Relaxed structures from a DFT study of Ni on Si's site at the Si core of the basal 90° Shockley partial in SiC (P63mc)

They can include metastable forms and reference structures, such as a clean host or a free molecule. Learned potentials proposed many of the starting structures, and made any amorphous part.

The defect in the dipole's cell (C448NiSi447, charge -2), relaxed in r2SCAN:
896
Lattice="19.5527 -20.1928 -1.5565 17.7566 20.1928 1.5522 0 0 12.3107" pbc="T T T"
Si 8.973 -2.387 -0.186
C 8.888 -5.505 -0.064
C 17.579 -17.962 -0.012
Si 19.366 -17.342 -0.009
C 19.457 -15.448 -0.01
Si 15.939 -14.791 -0.01
Si 21.243 -14.824 -0.012
C 15.975 -12.899 -0.01
C 21.285 -12.922 -0.014
Si 14.209 -12.27 -0.011
Si 19.513 -12.287 -0.012
Si 24.853 -12.309 -0.022
C 14.207 -10.395 -0.012
C 19.521 -10.396 -0.012
C 24.865 -10.401 -0.017
Si 12.429 -9.791 -0.014
Si 17.742 -9.764 -0.012
Si 23.082 -9.756 -0.014
Si 28.432 -9.756 -0.019
C 12.411 -7.914 -0.019
C 17.719 -7.871 -0.011
C 23.071 -7.851 -0.012
C 28.439 -7.832 -0.014
Si 8.882 -7.356 -0.036
Si 14.17 -7.282 -0.012
Si 19.489 -7.24 -0.011
Si 24.853 -7.2 -0.013
Si 30.228 -7.193 -0.02
C 14.129 -5.404 -0.009
C 19.434 -5.351 -0.009
C 24.819 -5.303 -0.01
C 30.25 -5.282 -0.024
Si 10.643 -4.888 -0.02
Si 5.406 -4.815 -0.022
Si 15.874 -4.747 -0.007
Si 21.202 -4.706 -0.011
Si 32.066 -4.675 -0.014
Si 26.61 -4.622 0.01
C 10.651 -3.056 -0.01
C 5.488 -2.927 -0.019
C 15.773 -2.856 0
C 21.085 -2.813 -0.012
C 32.149 -2.772 -0.017
Si 13.99 -2.254 0.003
Si 3.787 -2.239 0.01
Si 19.272 -2.198 -0.006
Si 24.666 -2.121 -0.001
Si 30.339 -2.088 -0.026
C 13.785 -0.366 0.027
C 19.059 -0.314 0
C 36.006 -0.301 -0.002
C 26.539 -2.731 0.06
C 4.054 -0.347 0.071
Si 5.93 0.242 0.122
Si 11.992 0.229 0.07
Ni 27.207 0.364 0.394
Si 9.406 0.204 1.201
C 8.07 -3.029 1.362
Si 25.228 0.443 1.414
C 8.969 2.095 1.412
C 20.232 -17.98 1.533
C 22.121 -15.467 1.529
C 16.811 -15.428 1.528
Si 23.92 -14.851 1.521
Si 18.584 -14.807 1.528
C 13.331 -12.874 1.529
C 18.626 -12.91 1.527
C 23.954 -12.94 1.52
Si 16.858 -12.279 1.527
Si 22.179 -12.295 1.524
C 11.55 -10.408 1.526
C 16.861 -10.394 1.527
C 22.19 -10.397 1.526
C 27.539 -10.409 1.519
Si 9.773 -9.811 1.523
Si 15.085 -9.774 1.527
Si 20.408 -9.761 1.527
Si 25.759 -9.752 1.522
C 9.764 -7.943 1.511
C 15.063 -7.89 1.526
C 20.389 -7.863 1.528
C 25.759 -7.835 1.526
Si 11.529 -7.326 1.525
Si 16.824 -7.255 1.528
Si 22.167 -7.225 1.527
Si 27.545 -7.177 1.528
C 6.255 -5.458 1.515
C 11.507 -5.463 1.529
C 16.771 -5.37 1.531
C 22.115 -5.334 1.529
C 27.546 -5.268 1.535
Si 8.028 -4.879 1.456
Si 13.241 -4.787 1.529
Si 18.527 -4.725 1.531
Si 23.892 -4.674 1.527
Si 29.36 -4.619 1.521
C 2.886 -2.872 1.541
C 13.166 -2.895 1.541
C 18.412 -2.833 1.534
C 23.775 -2.785 1.53
C 29.411 -2.725 1.516
Si 6.37 -2.36 1.525
Si 11.395 -2.311 1.525
Si 16.613 -2.216 1.541
Si 21.949 -2.177 1.53
Si 33.098 -2.164 1.526
C 21.703 -0.297 1.531
C 33.348 -0.273 1.505
Si 19.909 0.325 1.54
Si 35.147 0.339 1.526
Si 29.833 0.452 1.543
C 14.385 2.178 1.549
C 19.735 2.218 1.542
Si 5.181 2.796 1.544
Si 10.754 2.758 1.514
Si 16.16 2.821 1.545
Si 21.489 2.856 1.54
Si 31.849 2.904 1.547
C 5.25 4.696 1.534
C 10.689 4.66 1.529
C 16.071 4.712 1.542
C 21.403 4.745 1.545
C 31.928 4.793 1.545
Si 7.057 5.309 1.507
Si 12.472 5.317 1.538
Si 17.844 5.353 1.542
Si 23.163 5.386 1.549
Si 28.427 5.446 1.544
C 7.078 7.229 1.524
C 12.445 7.227 1.539
C 17.799 7.25 1.542
C 23.123 7.273 1.547
C 28.428 7.322 1.544
Si 10.655 7.858 1.535
Si 16.015 7.87 1.542
Si 21.349 7.879 1.544
Si 26.654 7.906 1.548
C 10.658 9.773 1.539
C 16.006 9.765 1.542
C 21.33 9.761 1.542
C 26.644 9.774 1.538
Si 14.228 10.406 1.541
Si 19.56 10.393 1.542
Si 24.869 10.377 1.539
C 24.865 12.248 1.534
C 14.249 12.312 1.544
C 19.571 12.285 1.543
Si 16.036 12.933 1.544
Si 21.346 12.896 1.541
C 16.091 14.827 1.548
C 21.387 14.779 1.542
Si 17.885 15.451 1.548
Si 27.578 -1.972 1.57
C 11.155 -0.421 1.591
C 1.343 -0.317 1.551
C 16.393 -0.331 1.558
Si 3.149 0.302 1.567
Si 14.574 0.285 1.582
C 3.354 2.193 1.551
C 24.972 2.313 1.553
C 30.086 2.327 1.564
Si 26.735 2.904 1.565
C 26.676 4.816 1.576
C 18 17.347 1.555
Si 16.246 17.998 1.553
C 6.744 -0.524 1.758
C 28.104 -0.215 1.938
C 8.276 -0.527 2.471
Si 8.807 -2.359 2.905
Si 8.882 -7.343 3.045
C 8.877 -5.48 3.019
Si 10.616 -4.832 3.049
Si 24.677 -2.121 3.047
C 24.414 -0.246 3.011
C 30.789 -0.223 3.019
Si 22.578 0.352 3.047
Si 7.942 2.719 2.971
C 7.955 4.641 3.024
C 17.577 -17.962 3.067
Si 19.364 -17.341 3.07
C 19.455 -15.447 3.067
Si 15.952 -14.778 3.069
Si 21.241 -14.823 3.066
C 15.981 -12.892 3.068
C 21.284 -12.921 3.064
Si 14.209 -12.275 3.069
Si 19.512 -12.287 3.066
Si 24.855 -12.31 3.056
C 14.208 -10.4 3.067
C 19.52 -10.395 3.066
C 24.866 -10.401 3.061
Si 12.432 -9.795 3.064
Si 17.742 -9.765 3.067
Si 23.084 -9.755 3.064
Si 28.431 -9.754 3.06
C 12.418 -7.925 3.059
C 17.719 -7.872 3.067
C 23.074 -7.847 3.066
C 28.439 -7.829 3.067
Si 14.173 -7.283 3.063
Si 19.489 -7.24 3.067
Si 24.857 -7.195 3.064
Si 30.227 -7.19 3.067
C 14.132 -5.405 3.064
C 19.432 -5.352 3.07
C 24.826 -5.292 3.065
C 30.25 -5.274 3.072
Si 5.407 -4.82 3.064
Si 15.874 -4.745 3.07
Si 21.2 -4.707 3.068
Si 32.072 -4.68 3.068
Si 26.614 -4.599 3.06
C 5.494 -2.941 3.072
C 10.573 -2.936 3.056
C 15.769 -2.852 3.077
C 21.079 -2.817 3.069
C 32.161 -2.788 3.073
C 26.542 -2.679 3.068
Si 3.782 -2.249 3.08
Si 13.98 -2.247 3.085
Si 19.269 -2.199 3.073
Si 30.369 -2.08 3.052
C 3.971 -0.35 3.11
C 13.7 -0.365 3.139
C 19.05 -0.316 3.071
C 35.998 -0.3 3.075
Si 5.764 0.24 3.146
Si 0.498 0.321 3.093
Si 17.254 0.31 3.085
Si 32.536 0.37 3.053
C 6.069 2.13 3.066
C 11.664 2.12 3.085
C 17.075 2.204 3.081
C 22.373 2.241 3.079
C 32.713 2.265 3.079
Si 2.485 2.83 3.092
Si 13.457 2.783 3.088
Si 18.836 2.84 3.077
Si 24.112 2.895 3.086
Si 34.481 2.873 3.078
Si 29.285 3.01 3.107
C 13.379 4.682 3.079
C 18.745 4.729 3.08
C 24.043 4.78 3.094
C 29.307 4.865 3.089
Si 9.76 5.281 3.063
Si 15.161 5.336 3.081
Si 20.51 5.367 3.081
Si 25.798 5.425 3.096
Si 31.072 5.441 3.083
C 9.759 7.208 3.072
C 15.123 7.239 3.08
C 20.465 7.259 3.082
C 25.773 7.304 3.09
Si 7.978 7.866 3.067
Si 13.334 7.863 3.08
Si 18.687 7.875 3.081
Si 24.001 7.893 3.084
Si 29.31 7.916 3.082
C 13.331 9.769 3.08
C 18.672 9.764 3.081
C 23.984 9.766 3.079
Si 11.551 10.426 3.078
Si 16.899 10.4 3.081
Si 22.213 10.385 3.08
C 11.565 12.348 3.08
C 16.917 12.298 3.082
C 22.216 12.268 3.079
Si 18.698 12.918 3.082
Si 23.99 12.865 3.073
Si 13.36 12.96 3.08
C 18.751 14.808 3.085
C 13.404 14.859 3.082
Si 20.535 15.426 3.084
Si 15.211 15.474 3.085
C 15.319 17.371 3.088
Si 18.906 17.98 3.094
Si 11.823 0.22 3.186
C 27.551 2.393 3.187
Si 27.888 0.588 3.554
Si 8.338 0.213 4.293
C 8.056 -3.008 4.495
Si 29.979 0.552 4.516
C 8.796 2.081 4.502
C 20.232 -17.978 4.607
Si 22.036 -17.36 4.61
C 22.121 -15.465 4.603
C 16.809 -15.431 4.608
Si 18.584 -14.809 4.608
Si 23.919 -14.849 4.596
C 13.325 -12.885 4.608
C 18.625 -12.911 4.606
C 23.954 -12.939 4.595
Si 16.857 -12.279 4.607
Si 22.179 -12.294 4.601
C 11.551 -10.407 4.604
C 16.861 -10.395 4.607
C 22.191 -10.395 4.603
C 27.538 -10.411 4.595
Si 9.773 -9.811 4.598
Si 15.084 -9.773 4.605
Si 20.409 -9.76 4.604
Si 25.76 -9.75 4.6
C 9.765 -7.944 4.583
C 15.062 -7.888 4.604
C 20.391 -7.861 4.606
C 25.759 -7.831 4.604
Si 11.528 -7.324 4.589
Si 16.823 -7.254 4.606
Si 22.169 -7.221 4.605
Si 27.542 -7.168 4.605
C 6.255 -5.464 4.596
C 11.506 -5.457 4.582
C 16.77 -5.369 4.608
C 22.121 -5.328 4.607
C 27.529 -5.239 4.613
Si 8.019 -4.87 4.556
Si 13.247 -4.797 4.603
Si 18.526 -4.725 4.609
Si 23.901 -4.667 4.604
Si 29.331 -4.588 4.602
C 2.888 -2.866 4.62
C 13.181 -2.916 4.612
C 18.41 -2.833 4.612
C 23.798 -2.771 4.603
C 29.328 -2.622 4.603
Si 11.415 -2.364 4.626
Si 6.374 -2.3 4.608
Si 16.614 -2.216 4.616
Si 21.951 -2.173 4.604
Si 33.113 -2.167 4.602
C 1.357 -0.317 4.641
C 16.406 -0.33 4.622
C 21.695 -0.294 4.58
C 33.356 -0.276 4.605
Si 14.599 0.287 4.639
Si 19.901 0.325 4.601
Si 35.15 0.339 4.616
Si 25.117 0.381 4.61
C 3.368 2.188 4.634
C 14.401 2.181 4.622
C 19.728 2.219 4.615
C 24.966 2.282 4.64
C 30.159 2.408 4.636
Si 10.685 2.685 4.598
Si 5.201 2.782 4.627
Si 16.168 2.824 4.62
Si 21.479 2.858 4.613
Si 31.899 2.944 4.624
C 10.656 4.62 4.609
C 5.257 4.686 4.614
C 16.075 4.714 4.619
C 21.399 4.747 4.619
C 31.949 4.819 4.622
Si 7.064 5.295 4.586
Si 12.455 5.297 4.615
Si 17.847 5.354 4.619
Si 23.154 5.401 4.62
Si 28.427 5.449 4.633
C 7.081 7.221 4.602
C 12.437 7.217 4.616
C 17.801 7.251 4.619
C 23.118 7.283 4.621
C 28.428 7.321 4.626
Si 10.653 7.858 4.612
Si 16.017 7.871 4.618
Si 21.345 7.883 4.62
Si 26.651 7.908 4.625
C 10.657 9.774 4.615
C 16.007 9.766 4.619
C 21.328 9.764 4.619
C 26.644 9.774 4.615
Si 14.229 10.409 4.618
Si 19.558 10.394 4.62
Si 24.869 10.38 4.616
C 14.249 12.315 4.618
C 19.57 12.285 4.621
C 24.866 12.253 4.611
Si 16.037 12.934 4.62
Si 21.345 12.895 4.619
C 16.091 14.828 4.622
C 21.386 14.778 4.62
Si 17.886 15.452 4.624
C 17.999 17.35 4.631
Si 16.244 17.998 4.628
Si 27.365 -2.049 4.655
C 6.593 -0.404 4.687
Si 3.176 0.297 4.666
Si 26.677 2.98 4.682
C 26.663 4.843 4.656
C 11.025 -0.534 4.836
C 26.873 -0.228 4.849
C 9.482 -0.555 5.512
Si 8.973 -2.387 5.97
C 17.584 -17.963 6.144
Si 19.369 -17.342 6.148
C 19.458 -15.448 6.145
Si 15.939 -14.794 6.145
Si 21.244 -14.824 6.144
C 15.972 -12.902 6.144
C 21.285 -12.922 6.141
Si 14.206 -12.275 6.145
Si 19.513 -12.287 6.143
Si 24.853 -12.309 6.133
C 14.206 -10.398 6.143
C 19.521 -10.395 6.143
C 24.865 -10.4 6.138
Si 12.429 -9.79 6.142
Si 17.743 -9.764 6.144
Si 23.084 -9.754 6.141
Si 28.432 -9.757 6.134
C 12.411 -7.914 6.136
C 17.72 -7.871 6.144
C 23.074 -7.847 6.144
C 28.441 -7.833 6.137
Si 8.882 -7.356 6.12
Si 14.171 -7.281 6.143
Si 19.489 -7.239 6.145
Si 24.857 -7.195 6.144
Si 30.231 -7.199 6.132
C 8.888 -5.505 6.092
C 14.129 -5.403 6.146
C 19.434 -5.35 6.147
C 24.826 -5.289 6.149
C 30.257 -5.287 6.126
Si 10.643 -4.888 6.136
Si 5.406 -4.814 6.133
Si 15.874 -4.747 6.148
Si 21.201 -4.704 6.145
Si 32.075 -4.684 6.139
C 10.651 -3.056 6.146
C 5.488 -2.927 6.136
C 21.08 -2.811 6.145
C 32.162 -2.783 6.136
Si 19.267 -2.197 6.15
Si 30.371 -2.1 6.125
C 24.231 -0.261 6.116
C 30.675 -0.215 6.101
Si 22.492 0.347 6.134
Si 32.502 0.372 6.133
C 11.691 2.122 6.141
Si 7.953 2.723 6.09
C 7.959 4.644 6.124
Si 9.761 5.284 6.143
C 9.76 7.211 6.149
Si 7.978 7.865 6.143
Si 26.617 -4.613 6.177
C 15.773 -2.855 6.156
C 26.559 -2.689 6.234
Si 13.99 -2.253 6.158
Si 3.786 -2.239 6.165
Si 24.641 -2.115 6.169
C 13.786 -0.365 6.182
C 4.053 -0.346 6.226
C 19.053 -0.312 6.151
C 36.007 -0.301 6.151
Si 11.993 0.229 6.226
Si 0.493 0.323 6.168
Si 17.246 0.311 6.165
C 6.099 2.139 6.183
C 17.072 2.204 6.161
C 22.348 2.244 6.153
C 32.709 2.26 6.161
C 27.514 2.358 6.236
Si 13.469 2.795 6.152
Si 18.834 2.838 6.158
Si 24.073 2.929 6.157
Si 29.269 2.948 6.183
Si 34.483 2.869 6.161
C 13.384 4.689 6.154
C 18.745 4.728 6.158
C 24.03 4.802 6.159
C 29.295 4.826 6.173
Si 15.165 5.339 6.156
Si 20.51 5.367 6.159
Si 25.785 5.443 6.183
Si 31.063 5.426 6.162
C 15.125 7.241 6.157
C 20.465 7.259 6.16
C 25.769 7.313 6.169
Si 13.336 7.862 6.154
Si 18.687 7.875 6.159
Si 23.996 7.897 6.162
Si 29.31 7.919 6.161
C 13.333 9.767 6.155
C 18.672 9.764 6.159
C 23.983 9.768 6.156
Si 11.554 10.421 6.154
Si 16.898 10.4 6.158
Si 22.212 10.386 6.158
C 11.571 12.337 6.155
C 16.916 12.299 6.159
C 22.215 12.268 6.157
Si 18.697 12.918 6.16
Si 23.99 12.862 6.152
Si 13.364 12.956 6.158
C 18.75 14.809 6.162
C 13.411 14.853 6.16
Si 20.535 15.429 6.162
Si 15.216 15.471 6.162
C 15.327 17.368 6.166
Si 18.908 17.98 6.174
Si 5.93 0.242 6.277
Si 27.162 0.539 6.552
Si 9.406 0.204 7.357
C 8.07 -3.029 7.517
Si 8.027 -4.879 7.612
Si 25.07 0.533 7.586
C 8.969 2.095 7.567
C 20.233 -17.98 7.69
C 22.121 -15.467 7.684
C 16.81 -15.43 7.683
Si 23.92 -14.851 7.676
Si 18.584 -14.808 7.682
C 13.328 -12.878 7.684
C 18.625 -12.911 7.681
C 23.955 -12.94 7.674
Si 16.857 -12.28 7.682
Si 22.179 -12.295 7.679
C 11.55 -10.407 7.681
C 16.861 -10.395 7.681
C 22.191 -10.396 7.68
C 27.54 -10.411 7.673
Si 9.772 -9.81 7.68
Si 15.084 -9.774 7.682
Si 20.408 -9.761 7.682
Si 25.76 -9.753 7.677
C 9.764 -7.942 7.666
C 15.063 -7.89 7.68
C 20.39 -7.862 7.683
C 25.761 -7.836 7.68
Si 11.529 -7.326 7.681
Si 16.824 -7.254 7.683
Si 22.167 -7.223 7.683
Si 27.549 -7.187 7.681
C 6.255 -5.457 7.67
C 11.507 -5.463 7.684
C 16.771 -5.369 7.686
C 22.115 -5.332 7.684
C 27.557 -5.279 7.688
Si 13.241 -4.786 7.684
Si 18.527 -4.724 7.686
Si 23.892 -4.672 7.687
Si 29.381 -4.653 7.681
C 2.885 -2.871 7.696
C 13.166 -2.895 7.696
C 18.411 -2.831 7.69
C 23.77 -2.782 7.691
C 29.455 -2.761 7.683
Si 6.37 -2.36 7.681
Si 11.396 -2.311 7.681
Si 16.612 -2.215 7.697
Si 21.94 -2.172 7.688
Si 33.11 -2.169 7.683
C 11.155 -0.421 7.747
C 1.342 -0.317 7.707
C 16.394 -0.33 7.714
C 21.68 -0.293 7.686
C 33.363 -0.278 7.667
Si 3.148 0.302 7.723
Si 14.575 0.285 7.738
Si 19.896 0.326 7.695
Si 35.157 0.337 7.685
Si 29.93 0.393 7.687
C 3.354 2.193 7.706
C 14.386 2.179 7.705
C 19.727 2.22 7.697
C 30.09 2.291 7.716
C 24.909 2.391 7.709
Si 5.181 2.796 7.699
Si 10.755 2.758 7.669
Si 16.161 2.821 7.701
Si 21.478 2.86 7.698
Si 31.858 2.894 7.702
C 5.25 4.696 7.69
C 10.69 4.66 7.684
C 16.071 4.712 7.697
C 21.399 4.748 7.701
C 31.925 4.784 7.7
C 26.665 4.853 7.729
Si 7.057 5.309 7.662
Si 12.472 5.317 7.693
Si 17.845 5.353 7.698
Si 23.154 5.398 7.708
Si 28.426 5.457 7.707
C 7.078 7.229 7.679
C 12.445 7.227 7.694
C 17.8 7.25 7.698
C 23.119 7.281 7.702
C 28.427 7.327 7.699
Si 10.656 7.857 7.69
Si 16.016 7.87 7.697
Si 21.345 7.882 7.699
Si 26.651 7.914 7.705
C 10.658 9.773 7.693
C 16.007 9.765 7.697
C 21.328 9.763 7.697
C 26.644 9.779 7.693
Si 14.228 10.406 7.696
Si 19.559 10.394 7.698
Si 24.867 10.379 7.695
C 24.864 12.249 7.69
C 14.249 12.311 7.697
C 19.57 12.286 7.698
Si 16.037 12.932 7.699
Si 21.345 12.896 7.696
C 16.092 14.826 7.701
C 21.387 14.78 7.697
Si 17.886 15.451 7.703
C 18.001 17.347 7.709
Si 16.248 17.997 7.706
Si 27.657 -2.092 7.754
Si 26.664 2.991 7.765
C 6.744 -0.524 7.913
C 28.176 -0.244 7.871
C 8.276 -0.527 8.626
Si 8.807 -2.359 9.06
Si 7.942 2.719 9.126
C 17.574 -17.962 9.224
Si 19.362 -17.341 9.226
C 19.454 -15.448 9.223
Si 15.949 -14.78 9.222
Si 21.24 -14.823 9.221
C 15.981 -12.893 9.222
C 21.283 -12.921 9.218
Si 14.211 -12.274 9.224
Si 19.511 -12.287 9.221
Si 24.855 -12.311 9.211
C 14.209 -10.399 9.221
C 19.52 -10.396 9.221
C 24.866 -10.402 9.216
Si 12.432 -9.795 9.22
Si 17.741 -9.765 9.221
Si 23.084 -9.756 9.219
Si 28.433 -9.758 9.215
C 12.418 -7.924 9.215
C 17.718 -7.872 9.222
C 23.073 -7.849 9.221
C 28.442 -7.837 9.221
Si 8.882 -7.343 9.201
Si 14.173 -7.283 9.218
Si 19.488 -7.24 9.223
Si 24.857 -7.199 9.22
Si 30.231 -7.201 9.226
C 8.877 -5.481 9.175
C 14.132 -5.405 9.219
C 19.432 -5.352 9.225
C 24.826 -5.299 9.219
C 30.26 -5.291 9.233
Si 5.407 -4.82 9.22
Si 10.616 -4.833 9.204
Si 15.874 -4.745 9.225
Si 21.2 -4.706 9.224
Si 32.08 -4.691 9.226
Si 26.619 -4.625 9.215
C 5.494 -2.941 9.228
C 10.573 -2.936 9.211
C 15.769 -2.852 9.233
C 21.078 -2.815 9.227
C 32.179 -2.799 9.232
C 26.566 -2.719 9.205
Si 3.781 -2.249 9.235
Si 13.98 -2.247 9.24
Si 19.268 -2.198 9.23
Si 24.686 -2.107 9.202
Si 30.399 -2.106 9.231
C 19.05 -0.314 9.233
C 35.998 -0.3 9.237
C 24.371 -0.231 9.166
C 30.809 -0.245 9.19
Si 17.254 0.311 9.243
Si 22.557 0.355 9.207
Si 32.548 0.363 9.218
C 6.069 2.13 9.222
C 11.664 2.12 9.241
C 17.075 2.204 9.238
C 22.357 2.246 9.238
C 32.715 2.259 9.234
Si 2.486 2.83 9.248
Si 13.457 2.783 9.244
Si 18.835 2.84 9.237
Si 34.483 2.871 9.234
C 7.956 4.641 9.18
C 13.38 4.682 9.235
C 18.746 4.729 9.237
C 29.303 4.853 9.238
Si 9.76 5.281 9.218
Si 15.162 5.335 9.237
Si 20.51 5.368 9.24
Si 31.069 5.435 9.24
C 9.759 7.208 9.228
C 15.124 7.239 9.236
C 20.466 7.26 9.239
C 25.77 7.315 9.245
Si 7.979 7.865 9.222
Si 13.335 7.863 9.235
Si 18.688 7.875 9.237
Si 23.997 7.897 9.242
Si 29.31 7.918 9.239
C 13.332 9.768 9.235
C 18.672 9.764 9.236
C 23.982 9.768 9.235
Si 11.552 10.423 9.233
Si 16.899 10.4 9.236
Si 22.212 10.386 9.236
C 11.567 12.344 9.234
C 16.916 12.298 9.237
C 22.215 12.269 9.235
Si 18.697 12.918 9.238
Si 23.989 12.865 9.229
Si 13.362 12.956 9.236
C 18.75 14.808 9.241
C 13.409 14.853 9.237
Si 20.535 15.426 9.239
Si 15.216 15.471 9.24
C 15.326 17.367 9.243
Si 18.906 17.979 9.25
C 3.971 -0.351 9.265
C 13.7 -0.365 9.295
Si 5.764 0.239 9.301
Si 11.823 0.22 9.342
Si 0.498 0.321 9.251
C 27.529 2.376 9.293
Si 24.083 2.923 9.267
Si 29.274 2.992 9.253
C 24.033 4.801 9.256
Si 25.788 5.442 9.268
Si 27.842 0.549 9.585
Si 8.338 0.213 10.448
Si 29.925 0.552 10.649
C 9.765 -7.945 10.739
Si 11.527 -7.324 10.744
C 11.506 -5.458 10.737
Si 8.019 -4.87 10.711
C 8.056 -3.008 10.651
C 21.706 -0.293 10.748
C 8.796 2.081 10.657
Si 7.064 5.295 10.742
C 20.23 -17.978 10.763
Si 22.035 -17.36 10.766
C 22.12 -15.465 10.758
C 16.807 -15.431 10.762
Si 18.582 -14.809 10.762
Si 23.919 -14.849 10.751
C 13.332 -12.876 10.763
C 18.625 -12.912 10.761
C 23.954 -12.94 10.75
Si 16.858 -12.279 10.762
Si 22.178 -12.296 10.756
C 11.551 -10.409 10.759
C 16.861 -10.394 10.761
C 22.19 -10.397 10.757
C 27.539 -10.412 10.751
Si 9.774 -9.813 10.754
Si 15.084 -9.772 10.76
Si 20.409 -9.76 10.759
Si 25.76 -9.753 10.755
C 15.062 -7.888 10.759
C 20.39 -7.861 10.761
C 25.758 -7.836 10.758
Si 16.823 -7.254 10.761
Si 22.169 -7.223 10.76
Si 27.543 -7.177 10.759
C 6.255 -5.464 10.752
C 16.77 -5.369 10.764
C 22.121 -5.329 10.761
C 27.532 -5.26 10.764
Si 13.247 -4.798 10.758
Si 18.526 -4.725 10.764
Si 23.903 -4.668 10.758
Si 29.33 -4.594 10.757
C 2.888 -2.866 10.776
C 13.181 -2.917 10.768
C 18.41 -2.833 10.768
C 23.804 -2.773 10.75
C 29.33 -2.635 10.752
Si 11.414 -2.364 10.781
Si 6.374 -2.3 10.763
Si 16.614 -2.216 10.772
Si 21.961 -2.172 10.759
Si 33.113 -2.168 10.767
Si 27.339 -2.05 10.813
C 6.593 -0.404 10.843
C 1.358 -0.317 10.798
C 16.407 -0.33 10.78
C 26.83 -0.294 10.813
C 33.348 -0.276 10.774
Si 3.176 0.297 10.823
Si 14.599 0.287 10.796
Si 19.908 0.325 10.764
Si 35.145 0.339 10.778
Si 25.165 0.381 10.766
C 3.368 2.188 10.79
C 14.401 2.181 10.778
C 19.729 2.219 10.776
C 24.972 2.283 10.78
C 30.148 2.401 10.775
Si 10.685 2.685 10.753
Si 5.201 2.782 10.782
Si 16.168 2.824 10.777
Si 21.481 2.857 10.779
Si 31.886 2.938 10.774
C 10.657 4.62 10.764
C 5.257 4.686 10.77
C 16.075 4.714 10.775
C 21.4 4.746 10.78
C 26.666 4.838 10.795
C 31.947 4.816 10.775
Si 12.455 5.297 10.77
Si 17.847 5.354 10.776
Si 23.156 5.4 10.791
Si 28.427 5.445 10.79
C 7.081 7.221 10.757
C 12.437 7.216 10.771
C 17.801 7.251 10.776
C 23.119 7.283 10.783
C 28.429 7.321 10.777
Si 10.654 7.857 10.767
Si 16.017 7.871 10.774
Si 21.346 7.883 10.778
Si 26.653 7.906 10.783
C 10.658 9.772 10.77
C 16.007 9.766 10.774
C 21.328 9.764 10.775
C 26.644 9.773 10.772
Si 14.229 10.408 10.774
Si 19.558 10.394 10.776
Si 24.869 10.379 10.773
C 14.249 12.314 10.776
C 19.57 12.285 10.776
C 24.866 12.253 10.767
Si 16.037 12.933 10.777
Si 21.345 12.895 10.775
C 16.091 14.827 10.779
C 21.386 14.778 10.776
Si 17.886 15.452 10.781
C 18 17.35 10.788
Si 16.245 17.997 10.786
Si 26.703 2.95 10.854
C 11.025 -0.534 10.991
C 9.482 -0.555 11.668
Si 7.953 2.723 12.245
C 24.281 -0.27 12.275
C 30.603 -0.197 12.261
Si 0.492 0.323 12.324
Si 17.249 0.31 12.322
Si 22.533 0.345 12.298
Si 32.46 0.377 12.292
C 6.099 2.139 12.338
C 11.691 2.121 12.296
C 17.073 2.203 12.318
C 22.367 2.24 12.313
C 32.696 2.263 12.315
C 27.561 2.382 12.35
Si 13.469 2.795 12.308
Si 18.836 2.837 12.316
Si 24.113 2.893 12.318
Si 34.473 2.869 12.316
Si 29.252 2.96 12.326
C 7.959 4.644 12.279
C 13.384 4.688 12.31
C 18.745 4.727 12.315
C 24.043 4.78 12.322
C 29.314 4.847 12.321
Si 9.761 5.284 12.298
Si 15.164 5.339 12.311
Si 20.51 5.366 12.317
Si 25.802 5.418 12.341
Si 31.068 5.435 12.316
C 9.76 7.21 12.305
C 15.125 7.24 12.312
C 20.465 7.258 12.316
C 25.774 7.3 12.325
Si 7.979 7.865 12.299
Si 13.336 7.862 12.309
Si 18.687 7.875 12.315
Si 24.002 7.891 12.32
Si 29.312 7.915 12.316
C 13.333 9.766 12.311
C 18.672 9.764 12.314
C 23.985 9.765 12.313
Si 11.554 10.42 12.311
Si 16.899 10.4 12.314
Si 22.214 10.384 12.313
C 11.571 12.334 12.315
C 16.916 12.299 12.316
C 22.216 12.267 12.312
Si 18.697 12.918 12.316
Si 23.99 12.862 12.308
Si 13.363 12.955 12.317
C 18.75 14.809 12.318
C 13.411 14.852 12.321
Si 20.535 15.429 12.318
Si 15.216 15.471 12.32
C 15.328 17.368 12.325
Si 18.908 17.98 12.33
